Relaxed crystal structures

GaAl3O6 (Ia-3), relaxed in r2SCANh:
{"group": "Ia-3", "cell": {"a": 8.958}, "sites": [["Ga", "8b", 0.25, 0.25, 0.25], ["Al", "24d", 0.4645, 0, 0.25], ["O", "48e", 0.3936, 0.155, 0.3858]]}

GaAl3O6 (R-3), relaxed in r2SCAN:
{"group": "R-3", "cell": {"a": 8.122, "c": 9.578}, "sites": [["Al", "18f", 0.0404, 0.2645, 0.2061], ["Ga", "3a", 0, 0, 0], ["Ga", "3b", 0, 0, 0.5], ["O", "18f", 0.0152, 0.214, 0.395], ["O", "18f", 0.0223, 0.1897, 0.8685]]}

Li2GaAlO4 (Imma), relaxed in r2SCAN:
{"group": "Imma", "cell": {"a": 5.688, "b": 5.783, "c": 8.12}, "sites": [["Ga", "4a", 0, 0, 0], ["Al", "4d", 0.25, 0.25, 0.75], ["Li", "4b", 0, 0, 0.5], ["Li", "4c", 0.25, 0.25, 0.25], ["O", "8h", 0, -0.0249, 0.2446], ["O", "8i", 0.2383, 0.25, 0.9868]]}
